Relaxed point defects in YNi4Si (Cmmm)

Each is one defect in a periodic cell, named by the atoms that it adds and removes. Nearby atoms may have rearranged, and its site needn't be the most stable one. Unless it was free, the lattice is the bulk crystal's, which may come from another functional.

One interstitial C atom (CNi12Si3Y3), relaxed in r2SCAN with the lattice free:
19
Lattice="-2.5073 -4.0816 -3.8897 -2.6736 4.1859 -3.8913 10.3707 -0.2062 3.8847" pbc="T T T"
Si -2.607 0.03 -5.81
C -1.27 -2.063 -3.865
Ni 2.595 -1.389 -3.887
Y 0.023 0.08 -3.843
Ni 2.562 1.243 -3.849
Ni 6.442 -2.193 -1.964
Ni -1.28 -2.049 -2.004
Ni 3.915 -2.166 -1.922
Ni 1.388 -2.14 -1.881
Si 2.632 -0.115 -1.949
Ni 3.832 1.967 -1.923
Ni 1.247 2.004 -1.836
Ni 2.634 -1.351 0.046
Ni 7.594 -1.402 0.017
Y 5.169 -0.126 0.022
Ni 7.704 1.1 -0.001
Ni 2.744 1.151 0.028
Y 7.641 3.855 -0.003
Si 7.706 -0.136 1.994
